Relaxed structures: P-4m2 AlInP2(100) [zincblende (110)] on R-3m RbTmS2(10-14)

3 cells of AlInP2(100) on 2 of RbTmS2(10-14), with [010] along [1-210]; the film is strained by +4.2% and −0.4% in the plane and −1.5% along its normal. The learned potential PET-MAD placed the film on the substrate, for up to three pairs of terminations. DFT then relaxed up to 6 Å on each side of the interface, with the rest of the substrate held and the rest of the film rigid, and the same atoms of each slab alone.

The interface (15 Al, 15 In, 30 P, 14 Rb, 28 S and 14 Tm atoms), relaxed in r2SCAN+rVV10:
116
Lattice="3.9817 0 0 0 17.7735 0 0 0 51.84" pbc="T T F"
Rb 0.005 6.9 6.524
Rb 0.005 15.787 6.524
S 1.992 0.661 6.582
S 1.992 9.548 6.582
Tm 0 2.396 7.028
S 1.991 4.309 7.016
Tm 0 11.283 7.028
S 1.991 13.196 7.016
S 0 2.485 9.677
S 0 11.372 9.677
Tm 1.99 4.403 9.782
Rb 1.993 8.766 9.775
Tm 1.99 13.29 9.782
Rb 1.993 17.653 9.775
S 3.981 6.242 9.992
S 3.981 15.129 9.992
S 1.991 4.356 12.568
S 1.991 13.243 12.568
Rb 0 1.751 12.8
Tm 0 6.194 12.8
Rb 0 10.637 12.8
Tm 0 15.081 12.8
S 1.991 8.032 13.032
S 1.991 16.919 13.032
S 0 6.14 15.519
S 0 15.027 15.519
Rb 1.991 3.535 15.751
Tm 1.991 7.978 15.751
Rb 1.991 12.421 15.751
Tm 1.991 16.865 15.751
S 0 0.929 15.983
S 0 9.816 15.983
S 1.991 7.924 18.47
S 1.991 16.811 18.47
Tm 0 0.875 18.702
Rb 0 5.319 18.702
Tm 0 9.762 18.702
Rb 0 14.205 18.702
S 1.991 2.713 18.933
S 1.991 11.6 18.933
S 3.977 9.72 21.356
S 3.981 0.829 21.533
Tm 1.986 11.493 21.609
Rb 2.003 15.926 21.563
Tm 1.991 2.719 21.727
Rb 1.988 7.258 21.779
S 3.979 4.569 21.913
S 3.978 13.389 22.01
S 1.975 11.109 24.183
S 1.987 2.85 24.478
Tm 3.975 4.595 24.627
Rb 1.734 17.482 24.587
Tm 3.965 12.8 24.664
S 1.972 6.562 24.943
Rb 3.964 9.021 25.461
S 1.974 14.404 25.6
Al 1.963 6.439 27.31
P 3.949 11.795 27.339
P 3.865 17.666 27.294
P 3.954 5.212 27.385
Al 1.959 13.088 27.502
Al 1.877 0.946 27.964
P 1.948 8.307 29.072
In 3.939 9.991 29.173
In 3.915 15.982 29.29
P 1.928 14.437 29.441
In 3.913 4.036 29.546
P 1.92 2.507 29.636
Al 1.935 7.114 31.244
P 3.924 11.556 31.26
Al 1.932 12.949 31.334
P 3.924 5.766 31.376
P 3.925 17.513 31.352
Al 1.934 1.038 31.468
P 1.934 2.478 33.318
In 3.924 4.083 33.318
P 1.934 8.402 33.318
In 3.924 10.008 33.318
P 1.934 14.327 33.318
In 3.924 15.932 33.318
Al 1.934 1.12 35.288
P 3.926 5.705 35.288
Al 1.934 7.045 35.288
P 3.926 11.629 35.288
Al 1.934 12.969 35.288
P 3.926 17.554 35.288
P 1.934 2.478 37.258
In 3.924 4.083 37.258
P 1.934 8.402 37.258
In 3.924 10.008 37.258
P 1.934 14.327 37.258
In 3.924 15.932 37.258
Al 1.934 1.12 39.228
P 3.926 5.705 39.228
Al 1.934 7.045 39.228
P 3.926 11.629 39.228
Al 1.934 12.969 39.228
P 3.926 17.554 39.228
P 1.94 2.45 41.21
In 3.929 4.067 41.164
P 1.94 8.374 41.21
In 3.929 9.992 41.164
P 1.94 14.299 41.21
In 3.929 15.916 41.164
Al 1.944 1.093 43.223
P 3.935 5.678 43.189
Al 1.944 7.018 43.223
P 3.935 11.602 43.189
Al 1.944 12.942 43.223
P 3.935 17.527 43.189
In 3.931 3.653 44.671
In 3.931 9.578 44.671
In 3.931 15.502 44.671
P 1.943 2.307 45.26
P 1.943 8.232 45.26
P 1.943 14.156 45.26

The strained slab of P-4m2 AlInP2(100) [zincblende (110)] alone (15 Al, 15 In and 30 P atoms), relaxed in r2SCAN+rVV10:
60
Lattice="3.9817 0 0 0 17.7735 0 0 0 32" pbc="T T F"
P 3.915 17.475 6.95
P 3.915 5.627 6.95
P 3.915 11.551 6.95
Al 1.924 0.748 7.629
Al 1.924 6.673 7.629
Al 1.924 12.597 7.629
In 3.916 4.107 9.02
In 3.916 10.032 9.02
In 3.916 15.956 9.02
P 1.925 2.517 9.175
P 1.925 8.441 9.175
P 1.925 14.366 9.175
Al 1.925 1.12 11.136
P 3.916 5.682 11.08
Al 1.925 7.044 11.137
P 3.916 11.607 11.08
Al 1.925 12.969 11.137
P 3.916 17.531 11.08
P 1.925 2.489 13.084
In 3.914 4.095 13.083
P 1.925 8.414 13.084
In 3.914 10.019 13.083
P 1.925 14.338 13.084
In 3.914 15.944 13.083
Al 1.924 1.132 15.053
P 3.916 5.716 15.054
Al 1.924 7.056 15.053
P 3.916 11.641 15.054
Al 1.924 12.981 15.053
P 3.916 17.565 15.054
P 1.925 2.489 17.024
In 3.914 4.095 17.023
P 1.925 8.414 17.024
In 3.914 10.019 17.023
P 1.925 14.338 17.024
In 3.914 15.944 17.023
Al 1.924 1.132 18.994
P 3.916 5.716 18.994
Al 1.924 7.056 18.994
P 3.916 11.641 18.994
Al 1.924 12.981 18.994
P 3.916 17.565 18.994
In 3.92 4.079 20.93
In 3.92 10.003 20.93
In 3.92 15.928 20.93
P 1.93 2.461 20.975
P 1.93 8.385 20.975
P 1.93 14.31 20.975
Al 1.935 1.104 22.988
P 3.925 5.689 22.955
Al 1.935 7.029 22.988
P 3.925 11.614 22.955
Al 1.935 12.953 22.988
P 3.925 17.538 22.955
In 3.922 3.664 24.437
In 3.922 9.589 24.437
In 3.922 15.513 24.437
P 1.933 2.318 25.025
P 1.933 8.243 25.025
P 1.933 14.167 25.025

The interface (15 Al, 15 In, 30 P, 14 Rb, 28 S and 14 Tm atoms), relaxed in r2SCAN+rVV10:
116
Lattice="3.9817 0 0 0 17.7735 0 0 0 51.84" pbc="T T F"
Rb 0.005 6.9 6.515
Rb 0.005 15.787 6.515
S 1.992 0.661 6.572
S 1.992 9.548 6.572
Tm 0 2.396 7.019
S 1.991 4.309 7.006
Tm 0 11.283 7.019
S 1.991 13.196 7.006
S 0 2.485 9.667
S 0 11.372 9.667
Tm 1.99 4.403 9.772
Rb 1.993 8.766 9.765
Tm 1.99 13.29 9.772
Rb 1.993 17.653 9.765
S 3.981 6.242 9.982
S 3.981 15.129 9.982
S 1.991 4.356 12.558
S 1.991 13.243 12.558
Rb 0 1.751 12.79
Tm 0 6.194 12.79
Rb 0 10.637 12.79
Tm 0 15.081 12.79
S 1.991 8.032 13.022
S 1.991 16.919 13.022
S 0 6.14 15.509
S 0 15.027 15.509
Rb 1.991 3.535 15.741
Tm 1.991 7.978 15.741
Rb 1.991 12.421 15.741
Tm 1.991 16.865 15.741
S 0 0.929 15.973
S 0 9.816 15.973
S 1.991 7.924 18.46
S 1.991 16.811 18.46
Tm 0 0.875 18.692
Rb 0 5.319 18.692
Tm 0 9.762 18.692
Rb 0 14.205 18.692
S 1.991 2.713 18.924
S 1.991 11.6 18.924
S 0 0.819 21.372
S 3.981 9.743 21.448
Tm 1.991 2.618 21.589
Rb 1.992 7.055 21.696
Tm 1.99 11.575 21.712
Rb 1.991 16.087 21.666
S 0.001 4.507 21.868
S 3.981 13.38 21.99
S 1.992 2.445 24.186
Tm 0.002 4.162 24.539
Rb 0.022 8.652 24.462
S 1.99 11.654 24.726
Tm 3.981 13.56 24.713
S 1.99 15.45 24.75
S 1.994 5.938 25.109
Rb 0 0.256 25.199
P 0 3.187 27.257
In 1.991 4.74 27.446
P 3.971 9.01 27.457
In 1.981 10.489 27.54
P 3.98 14.378 27.469
In 1.989 15.844 27.459
P 1.989 0.246 28.987
Al 3.98 1.692 29.11
P 1.986 6.346 29.366
Al 3.976 7.681 29.371
P 1.986 12.129 29.454
Al 3.978 13.406 29.556
P 3.978 2.94 31.216
In 1.987 16.545 31.188
In 1.987 4.589 31.251
P 3.978 8.934 31.376
In 1.987 10.472 31.352
P 3.978 14.937 31.352
P 1.987 0.292 33.26
Al 3.977 1.632 33.26
P 1.987 6.216 33.26
Al 3.977 7.556 33.26
P 1.987 12.141 33.26
Al 3.977 13.481 33.26
P 3.978 2.99 35.23
In 1.985 4.595 35.23
P 3.978 8.914 35.23
In 1.985 10.52 35.23
P 3.978 14.838 35.23
In 1.985 16.444 35.23
P 1.987 0.292 37.2
Al 3.977 1.632 37.2
P 1.987 6.216 37.2
Al 3.977 7.556 37.2
P 1.987 12.141 37.2
Al 3.977 13.481 37.2
P 3.978 2.99 39.17
In 1.985 4.595 39.17
P 3.978 8.914 39.17
In 1.985 10.52 39.17
P 3.978 14.838 39.17
In 1.985 16.444 39.17
Al 0 1.613 41.113
Al 0 7.538 41.113
Al 0 13.462 41.113
P 1.992 0.26 41.169
P 1.992 6.184 41.169
P 1.992 12.109 41.169
P 0.006 3.01 43.067
P 0.006 8.935 43.067
P 0.006 14.859 43.067
In 1.998 4.596 43.219
In 1.998 10.521 43.219
In 1.998 16.445 43.219
Al 0.003 1.246 44.615
Al 0.003 7.171 44.615
Al 0.003 13.095 44.615
P 1.996 0.199 45.279
P 1.996 6.123 45.279
P 1.996 12.048 45.279

The strained slab of P-4m2 AlInP2(100) [zincblende (110)] alone (15 Al, 15 In and 30 P atoms), relaxed in r2SCAN+rVV10:
60
Lattice="3.9817 0 0 0 17.7735 0 0 0 32" pbc="T T F"
P 3.972 2.853 6.968
P 3.972 8.778 6.968
P 3.971 14.703 6.968
In 1.981 4.209 7.546
In 1.981 10.133 7.545
In 1.98 16.058 7.546
P 1.983 0.303 9.04
Al 3.974 1.654 9.007
P 1.984 6.227 9.04
Al 3.975 7.579 9.006
P 1.984 12.152 9.039
Al 3.974 13.503 9.006
P 3.975 2.993 11.03
P 3.975 8.918 11.03
P 3.975 14.842 11.03
In 1.984 4.606 11.053
In 1.984 10.53 11.053
In 1.984 16.454 11.054
P 1.984 0.311 13.007
Al 3.974 1.651 13.006
P 1.984 6.236 13.007
Al 3.974 7.576 13.006
P 1.984 12.16 13.007
Al 3.974 13.5 13.006
P 3.974 3.009 14.977
In 1.982 4.614 14.976
P 3.974 8.933 14.977
In 1.982 10.539 14.976
P 3.974 14.858 14.977
In 1.982 16.463 14.976
P 1.984 0.311 16.947
Al 3.974 1.651 16.946
P 1.984 6.236 16.947
Al 3.974 7.576 16.946
P 1.984 12.16 16.947
Al 3.974 13.5 16.946
P 3.974 3.009 18.917
In 1.982 4.614 18.916
P 3.974 8.933 18.917
In 1.982 10.539 18.916
P 3.974 14.858 18.917
In 1.982 16.463 18.916
P 1.989 0.279 20.916
Al 3.979 1.633 20.859
P 1.989 6.204 20.916
Al 3.979 7.557 20.859
P 1.989 12.128 20.916
Al 3.979 13.481 20.859
P 0.003 3.03 22.814
P 0.003 8.954 22.814
P 0.003 14.879 22.814
In 1.995 4.616 22.965
In 1.995 10.54 22.965
In 1.995 16.465 22.965
Al 3.981 1.266 24.362
Al 3.981 7.19 24.362
Al 3.981 13.115 24.362
P 1.992 0.218 25.025
P 1.992 6.143 25.025
P 1.992 12.067 25.025
